Relaxed structures: amorphous Sn45Zn39In16 oxide

A learned potential made each cell by melting and quenching, and DFT then relaxed it at 0 K.

A cell of the glass, with its volume free (In6O60Sn18Zn15), relaxed in r2SCAN+rVV10:
99
Lattice="10.7133 0 0 0 10.7133 0 0 0 10.7133" pbc="T T T"
O 8.992 10.306 0.144
O 2.618 3.235 0.34
Sn 6.659 5.375 0.292
O 0.952 10.179 0.54
O 10.631 4.512 0.661
O 5.576 9.976 0.921
O 8.198 6.449 1.206
O 5.682 6.992 1.173
O 2.694 8.357 1.158
Zn 7.382 10.644 1.179
Zn 2.765 10.33 1.278
Sn 10.222 0.577 1.472
O 0.213 7.211 1.474
In 4.294 3.41 1.562
Zn 1.22 3.344 1.699
Zn 7.604 2.969 2.013
O 6.165 4.342 2.043
O 8.438 1.284 2.128
O 3.475 5.401 2.121
Sn 9.868 5.721 2.183
Sn 3.946 7.303 2.205
O 5.378 1.859 2.478
Sn 7.109 7.568 2.544
Zn 1.142 8.351 2.668
O 0.403 1.908 2.795
O 7.697 9.407 2.878
In 5.198 10.538 2.906
O 8.764 4.22 3.011
O 0.118 9.977 3.033
O 3.096 0.033 3.092
O 0.649 4.75 3.241
O 2.902 3.189 3.266
O 5.212 8.413 3.385
O 9.296 7.188 3.74
O 2.431 7.235 3.758
Zn 5.916 4.676 3.968
Sn 2.508 5.068 3.954
O 6.889 6.306 4.049
Zn 9.3 9.224 4.022
Zn 4.237 2.105 4.171
In 1.407 0.568 4.258
In 10.044 3.263 4.304
O 5.763 0.234 4.92
O 4.235 5.577 4.931
O 5.544 3.134 5.229
Zn 5.875 9.039 5.315
Sn 8.37 6.532 5.463
O 3.051 1.495 5.601
O 8.277 2.358 5.626
Zn 3.259 7.431 5.555
O 0.355 1.987 5.666
O 9.808 9.748 5.748
O 1.717 4.556 5.798
O 9.655 4.764 5.812
O 1.682 9.826 5.777
Zn 9.485 0.832 6.314
Sn 6.375 1.513 6.343
O 7.074 7.961 6.274
O 4.247 8.869 6.328
O 7.179 5.28 6.531
In 5.125 4.684 6.729
O 9.747 7.231 6.749
Sn 1.947 2.844 6.786
O 1.804 7.232 6.879
Sn 3.225 10.52 6.881
O 7.695 0.249 7.15
Sn 8.384 3.781 7.141
Sn 0.373 8.799 7.111
In 0.425 5.687 7.306
O 4.902 0.599 7.736
O 6.497 3.07 7.714
O 4.717 6.443 7.728
O 3.631 3.621 7.751
O 2.052 1.262 7.954
Sn 6.277 7.653 8.118
O 10.381 10.433 8.301
O 9.127 2.283 8.41
Zn 3.204 7.62 8.434
O 2.179 9.436 8.401
O 1.12 3.933 8.507
O 9.397 4.98 8.523
O 7.798 8.75 8.941
O 0.126 7.549 9
Sn 8.445 10.657 8.965
O 4.865 8.681 9.108
Zn 8.996 7.128 9.198
O 7.167 6.265 9.298
Sn 1.302 0.312 9.498
Sn 3.019 4.376 9.499
Zn 6.487 2.775 9.608
Sn 5.031 10.534 9.733
Sn 9.946 3.503 9.823
O 2.67 6.272 9.777
O 6.755 0.879 9.861
O 5.089 4.147 10.249
O 3.283 0.514 10.349
O 0.142 1.809 10.544
Zn 1.23 7.331 10.591
O 7.893 3.678 10.688

A cell of the glass, with its volume free (In6O61Sn18Zn16), relaxed in r2SCAN+rVV10:
101
Lattice="10.8893 0 0 0 10.8893 0 0 0 10.8893" pbc="T T T"
Zn 10.011 9.175 0.098
O 9.966 7.227 0.241
Sn 2.011 0.236 0.408
Sn 7.479 2.798 0.595
O 3.727 1.379 0.693
Zn 10.778 2.697 0.722
O 1.006 9.231 0.91
O 3.546 9.804 1.018
O 6.618 1.056 1.077
Zn 3.214 3.053 1.33
O 4.48 4.373 1.276
Zn 7.728 10.406 1.413
O 1.546 6.285 1.503
O 7.485 6.903 1.694
O 4.477 7.224 1.699
Sn 2.653 8.112 1.682
O 9.205 2.424 1.782
O 1.447 3.272 1.891
O 9.402 9.71 1.884
Zn 4.711 0.157 2.025
O 1.189 0.585 2.238
O 9.87 5.229 2.237
O 7.058 3.754 2.31
O 6.172 9.663 2.32
Sn 0.858 4.883 2.793
Sn 0.262 9.711 2.878
Zn 5.416 4.397 2.961
Sn 5.909 7.749 3.004
Sn 8.961 6.861 3.132
Sn 8.782 3.618 3.387
O 2.049 8.746 3.484
O 10.579 7.835 3.667
O 4.801 0.846 3.829
Zn 0.863 1.676 3.845
O 5.37 6.046 4.041
O 7.708 8.131 4.017
O 10.729 3.452 4.122
Zn 6.273 10.507 4.171
O 1.946 5.392 4.318
O 8.346 5.363 4.288
O 10.712 0.046 4.391
O 4.28 3.606 4.403
O 5.324 8.817 4.681
O 7.834 2.932 5.029
Zn 1.198 7.36 4.965
Sn 3.947 1.808 5.321
O 1.99 2.263 5.336
Sn 3.896 5.359 5.338
O 7.634 10.858 5.427
O 3.056 7.149 5.782
Zn 7.055 8.178 5.807
In 0.866 4.105 5.935
Zn 7.368 4.818 5.873
In 9.61 10.222 5.933
O 10.852 6.062 6.071
In 4.013 8.94 6.248
O 3.61 0.088 6.452
Sn 7.568 1.684 6.544
O 0.181 8.76 6.486
O 5.53 2.135 6.697
O 5.51 5.007 6.663
O 7.835 6.59 6.688
O 2.676 4.716 6.917
O 9.564 1.098 7.125
Sn 9.748 7.159 7.306
O 5.839 8.46 7.339
O 8.659 8.979 7.571
O 7.707 3.517 7.691
O 0.049 3.534 7.808
Zn 2.438 6.445 7.827
Zn 6.236 6.549 7.974
O 3.084 8.325 8.056
O 7.281 0.502 8.225
Sn 5.423 3.588 8.25
Zn 3.796 0.634 8.276
In 1.217 9.268 8.272
O 3.656 2.548 8.585
O 0.603 7.212 8.67
Sn 6.91 9.42 8.772
O 9.111 6.003 8.855
Sn 9.175 0.496 9.025
Sn 9.305 3.987 8.958
In 1.751 3.298 9.052
O 5.31 5.371 9.223
O 5.176 10.281 9.418
O 2.484 10.562 9.386
O 10.696 10.221 9.451
O 2.393 5.194 9.67
O 6.822 7.596 9.719
O 6.113 2.679 9.918
Zn 3.779 9.024 9.851
O 9.063 2.209 10.014
O 8.182 10.037 10.285
Zn 5.328 1.026 10.443
O 1.093 1.811 10.395
O 10.828 4.386 10.369
Sn 0.791 6.247 10.469
O 8.018 4.535 10.575
O 2.79 7.514 10.587
Sn 8.151 6.502 10.698
In 4.14 5.861 10.846

A cell of the glass, with its volume free (In6O58Sn17Zn15), relaxed in r2SCAN+rVV10:
96
Lattice="10.6922 0 0 0 10.6922 0 0 0 10.6922" pbc="T T T"
Sn 10.655 0.065 0.069
O 6.752 7.414 0.241
O 3.331 2.279 0.287
O 2.053 4.757 0.276
O 6.918 10.062 0.339
In 0.466 6.323 0.414
Zn 1.456 2.908 0.694
Zn 6.851 3.421 0.663
O 5.233 4.439 0.999
In 5.226 8.717 0.99
O 3.834 10.218 1.075
O 9.48 9.47 1.301
O 1.082 0.797 1.525
Zn 4.472 1.461 1.589
O 1.3 7.866 1.733
O 6.354 1.684 1.778
O 4.223 7.102 1.876
O 0.449 3.365 2.244
O 7.878 4.077 2.293
O 9.651 6.538 2.319
In 7.696 10.501 2.337
Sn 4.975 5.395 2.744
Zn 2.292 10.455 2.667
Zn 10.583 1.554 2.945
O 2.669 5.248 2.964
Sn 10.374 8.334 2.962
O 6.037 9.275 3.005
O 8.704 1.397 3.073
O 6.781 6.36 3.209
Sn 2.684 7.292 3.214
O 3.716 1.074 3.353
Sn 7.069 2.619 3.461
Sn 8.62 5.379 3.668
O 0.431 10.099 3.681
O 5.3 3.692 3.791
O 8.589 9.015 3.83
O 3.232 9.139 3.838
Sn 1.346 4.008 3.865
O 0.971 7.339 4.299
Sn 4.815 10.305 4.366
O 4.358 6.437 4.511
Sn 6.99 7.921 4.46
O 6.379 1.02 4.551
O 0.525 2.23 4.723
O 10.32 4.72 4.656
Zn 4.085 2.362 4.83
O 7.949 3.734 4.961
O 2.759 3.739 5.294
O 8.232 6.648 5.405
In 10.384 10.431 5.57
O 5.906 9.067 5.696
Sn 9.694 3.044 5.824
O 4.169 0.655 5.962
O 8.993 1.154 5.993
Sn 4.069 5.12 6.009
Zn 1.028 7.363 6.191
Zn 7.164 0.986 6.302
O 5.137 3.335 6.51
O 10.112 8.697 6.77
Zn 2.755 10.475 6.834
O 10.618 5.937 7.026
O 2.618 6.028 6.995
O 0.914 0.417 7.099
O 5.631 5.918 7.096
O 2.247 8.673 7.102
O 8.25 3.121 7.537
O 0.138 3.256 7.517
In 9.002 7.028 7.577
Zn 5.928 9.463 7.629
Sn 6.569 4.174 7.68
Zn 4.729 1.862 7.922
O 6.367 0.63 7.989
Zn 1.6 1.942 8.161
Zn 0.571 9.377 8.181
Sn 1.189 5.057 8.284
O 7.42 8.271 8.345
O 3.25 0.847 8.469
O 2.647 3.675 8.498
In 3.142 7.531 8.553
O 7.632 5.531 8.739
O 4.876 8.559 9.022
Sn 6.098 6.826 9.103
Sn 9.515 3.128 9.17
O 5.524 3.305 9.2
O 1.445 6.79 9.306
O 4.344 5.991 9.521
O 9.134 10.408 9.478
Zn 7.363 0.778 9.652
O 10.385 4.767 9.744
O 9.69 7.447 9.788
O 0.304 1.92 9.893
O 1.39 9.766 9.86
Zn 3.042 0.19 10.195
Sn 3.819 4.136 10.203
O 8.112 2.414 10.332
Sn 8.298 8.68 10.326

A cell of the glass, with its volume free (In6O60Sn18Zn15), relaxed in r2SCAN+rVV10:
99
Lattice="10.695 0 0 0 10.695 0 0 0 10.695" pbc="T T T"
O 6.777 1.969 0.038
O 7.094 4.753 0.031
Zn 8.539 7.898 0.051
O 9.64 9.739 0.064
Sn 8.406 0.648 0.275
O 10.465 4.546 0.314
O 3.927 6.163 0.268
O 4.646 0.367 0.522
Zn 2.767 0.787 0.493
O 6.765 7.571 0.713
Sn 5.609 9.182 0.949
O 1.855 2.396 1.274
Sn 0.354 8.803 1.432
O 9.833 7.186 1.515
O 4.817 3.413 1.605
O 9.221 1.759 1.828
O 1.767 10.338 1.765
O 7.11 10.521 1.927
In 5.632 1.552 2.074
In 6.406 4.603 2.113
Zn 3.416 6.748 2.077
Zn 3.028 3.667 2.153
In 0.071 5.156 2.221
In 0.477 1.252 2.403
O 2.119 5.356 2.442
O 4.368 8.687 2.533
O 8.449 4.708 2.706
O 10.065 9.952 2.749
O 1.657 8.069 2.935
O 3.886 0.924 3.03
O 5.046 6.086 3.024
Zn 8.545 6.648 3.09
O 6.806 2.694 3.405
O 7.437 8.073 3.439
Sn 2.869 9.886 3.454
Sn 8.801 2.778 3.592
O 0.133 3.179 3.56
Sn 8.278 9.874 3.692
O 10.17 6.085 4.123
Zn 5.631 7.86 4.051
O 3.09 3.382 4.177
O 1.361 0.851 4.316
O 9.162 0.84 4.649
In 3.94 5.227 4.639
Sn 0.727 7.497 4.737
O 6.649 10.357 4.705
Zn 4.117 1.522 4.852
O 4.02 10.121 5.084
Sn 1.432 2.785 5.201
O 5.977 5.018 5.192
O 9.646 8.846 5.151
O 2.392 6.494 5.275
O 1.638 9.191 5.326
Zn 6.737 3.319 5.544
O 8.638 3.427 5.485
Sn 0.068 10.562 5.716
O 5.038 7.641 5.902
O 5.569 1.928 6.03
O 0.821 4.383 6.23
In 9.502 5.138 6.199
O 2.976 2.171 6.418
O 7.99 6.573 6.493
Sn 6.655 0.263 6.554
O 0.383 1.625 6.685
O 0.111 6.894 6.693
Sn 3.61 9.072 6.684
O 3.886 4.975 6.913
Sn 6.013 6.035 6.899
Sn 2.012 5.76 7.182
Sn 9.145 8.122 7.227
O 7.529 9.289 7.316
Zn 4.612 3.207 7.416
O 10.276 9.774 7.547
O 2.318 10.204 7.719
O 5.106 10.21 7.726
O 2.956 7.557 7.783
O 6.378 4.144 7.854
Zn 10.281 2.681 8.145
Sn 2.266 1.446 8.159
O 7.045 1.457 8.16
O 9.248 4.357 8.267
O 1.434 3.205 8.636
O 5.8 6.89 8.626
Zn 6.194 8.71 8.666
O 4.078 2.054 8.953
O 1.568 5.893 9.12
O 9.26 7.325 9.079
Zn 0.652 9.778 9.14
Sn 7.658 3.438 9.304
Sn 5.563 0.838 9.429
Zn 10.274 5.733 9.518
O 9.185 2.052 9.674
O 1.376 0.751 9.841
Sn 2.924 7.368 9.776
O 4.377 8.76 10.067
O 6.851 10.025 10.059
Zn 5.801 6.123 10.374
O 1.341 8.406 10.417
Zn 1.067 3.291 10.471

A cell of the glass, with its volume free (In8O61Sn17Zn15), relaxed in r2SCAN+rVV10:
101
Lattice="10.8136 0 0 0 10.8136 0 0 0 10.8136" pbc="T T T"
Sn 6.198 9.609 0.106
In 4.28 6.953 0.16
O 0.499 0.774 0.272
Zn 9.122 8.192 0.27
O 2.96 10.739 0.708
Sn 9.659 1.811 0.897
O 10.804 8.817 0.916
Sn 3.686 3.781 1.016
O 2.963 5.57 1.014
O 2.508 8.198 0.981
Sn 6.811 4.289 1.139
O 10.507 5.968 1.285
O 6.308 0.201 1.414
O 5.806 6.028 1.395
Zn 1.814 1.388 1.575
O 5.07 8.587 1.551
O 8.054 2.762 1.657
Zn 1.482 6.622 1.79
O 9.192 0.217 2.019
O 8.19 7.875 1.98
O 5.295 3.326 2.092
Sn 3.403 9.626 2.298
O 2.686 2.834 2.548
O 10.54 2.76 2.601
O 7.914 4.978 2.75
In 10.503 9.671 2.826
Sn 9.318 6.406 2.85
In 6.287 7.382 2.95
In 7.412 0.015 3.083
O 1.57 10.607 3.052
O 4.421 0.281 3.4
Zn 4.464 2.212 3.438
Zn 1.223 3.851 3.529
Sn 8.811 3.297 3.623
O 10.75 7.703 3.57
O 1.914 5.831 3.747
O 7.24 1.893 3.98
O 3.63 8.647 4.047
O 10.175 5.037 4.227
O 6.5 9.209 4.313
O 9.078 10.033 4.445
O 7.994 6.937 4.505
O 5.308 6.313 4.572
Zn 3.454 6.722 4.58
Zn 1.575 0.658 4.784
O 1.558 2.66 5.143
Sn 4.751 10.05 5.106
Sn 0.539 6.575 5.182
O 9.477 2.349 5.317
O 4.689 2.883 5.297
O 7.491 4.129 5.342
Sn 8.245 8.641 5.659
Sn 6.591 2.379 5.788
O 3.199 0.449 5.949
Zn 9.614 0.488 5.931
Sn 6.766 5.882 5.856
O 6.092 0.456 6.095
O 2.287 7.355 6.126
O 9.988 7.674 6.295
O 0.656 10.508 6.264
Sn 3.053 2.519 6.521
In 10.661 3.458 6.627
O 0.973 5.222 6.585
O 6.973 7.622 6.883
O 4.444 9.201 6.96
In 2.282 9.302 7.116
O 8.374 10.078 7.075
O 3.496 4.427 7.345
Zn 5.319 0.25 7.795
O 9.661 1.486 7.845
O 1.411 2.47 7.789
O 6.727 2.68 7.793
O 6.258 5.4 7.796
O 9.5 4.546 7.982
Sn 2.229 6.07 7.979
Zn 5.277 7.812 8.024
Zn 0.709 0.666 8.053
O 4.234 1.996 8.133
Zn 10.32 8.016 8.163
Sn 5.117 3.864 8.429
O 1.423 7.903 8.594
In 8.49 3.079 8.946
O 3.918 6.657 8.872
O 2.287 10.537 8.919
Sn 8.794 10.757 8.898
O 10.55 9.839 9.044
Zn 7.359 6.418 9.233
O 1.34 5.12 9.48
O 9.201 7.083 9.462
Zn 1.298 3.167 9.613
O 5.208 10.63 9.572
Zn 3.627 0.917 9.868
O 6.002 7.788 9.886
In 10.154 5.324 10.081
O 8.006 9.465 10.145
O 8.258 1.389 10.161
O 7.87 4.762 10.29
O 10.303 3.224 10.382
O 5.193 4.055 10.382
Sn 1.306 9.681 10.518
O 2.783 2.507 10.624

A cell of the glass, with its volume free (In6O61Sn18Zn16), relaxed in r2SCAN+rVV10:
101
Lattice="10.8603 0 0 0 10.8603 0 0 0 10.8603" pbc="T T T"
O 0.504 2.037 0.216
O 7.76 3.36 0.219
O 2.001 4.811 0.164
O 0.93 7.63 0.382
In 7.276 9.731 0.354
O 3.931 2.143 0.537
O 3.882 7.384 0.452
O 5.037 4.413 0.66
O 6.12 0.728 0.757
Sn 5.938 2.674 1.029
Sn 2.403 8.758 1.011
Sn 10.395 0.498 1.095
Zn 10.237 6.742 1.196
In 5.472 6.318 1.425
In 1.073 3.574 1.588
O 8.655 10.604 1.648
O 3.647 10.354 1.728
O 10.277 4.827 1.788
Sn 8.553 3.889 1.982
O 0.806 10.036 1.997
O 6.278 8.327 2.067
O 9.716 2.123 2.316
O 7.367 5.645 2.407
O 9.283 7.948 2.354
O 1.538 1.982 2.829
O 6.824 2.909 2.796
Zn 2.299 0.216 2.944
O 2.82 8.309 2.93
Zn 4.723 9.298 3.06
Zn 7.631 0.017 3.211
O 4.375 5.833 3.211
O 0.58 6.817 3.168
Zn 10.803 8.702 3.333
Sn 7.658 7.609 3.356
Sn 2.495 6.413 3.482
O 1.735 4.47 3.571
O 5.755 0.111 3.77
O 4.239 2.83 3.914
O 9.091 4.025 4.046
Zn 10.655 5.267 4.037
Sn 9.774 2.091 4.357
Zn 7.315 4.765 4.411
O 10.495 0.241 4.542
O 7.809 9.291 4.453
Sn 2.297 2.66 4.585
O 7.974 1.321 4.748
Sn 5.899 1.906 4.669
Zn 4.685 4.633 4.732
O 4.879 8.444 4.784
O 2.436 0.546 4.883
O 7.4 6.561 5.005
O 10.817 8.717 5.311
O 0.367 2.88 5.484
O 2.3 6.503 5.478
O 6.316 3.66 5.559
Zn 9.016 10.203 5.669
In 6.025 9.722 5.812
O 10.253 5.824 5.961
Sn 1.024 10.475 5.994
O 5.316 0.949 6.409
O 3.02 3.116 6.369
O 4.705 5.578 6.402
In 3.954 7.53 6.396
Zn 8.463 6.447 6.553
Sn 0.737 7.275 6.55
O 2.208 8.909 6.63
Zn 0.035 4.132 7.013
O 7.537 10.387 6.992
O 10.197 10.633 7.211
Zn 3.09 4.805 7.32
Zn 3.505 1.596 7.519
Zn 6.029 4.399 7.544
O 1.79 0.484 7.731
O 5.332 8.45 7.65
O 1.273 5.482 7.758
O 8.519 7.914 7.815
O 7.849 5.249 8.084
Sn 6.61 0.854 8.161
O 6.938 2.762 8.32
O 10.209 2.925 8.392
O 0.294 8.143 8.394
Zn 2.021 9.243 8.584
O 2.989 7.345 8.69
Sn 9.391 9.567 8.723
O 4.426 4.638 8.766
O 4.743 0.931 8.939
O 2.378 2.65 9.027
Sn 0.671 1.583 9.075
Zn 8.499 3.527 9.156
Sn 8.227 6.731 9.443
O 7.936 0.032 9.478
Sn 4.789 7.748 9.471
In 1.1 6.338 9.656
O 10.627 10.757 9.957
Sn 3.515 3.778 10.246
O 9.841 5.846 10.182
O 6.378 6.737 10.249
O 2.623 9.992 10.237
O 5.43 9.446 10.31
O 8.754 8.473 10.383
Sn 4.298 0.213 10.762
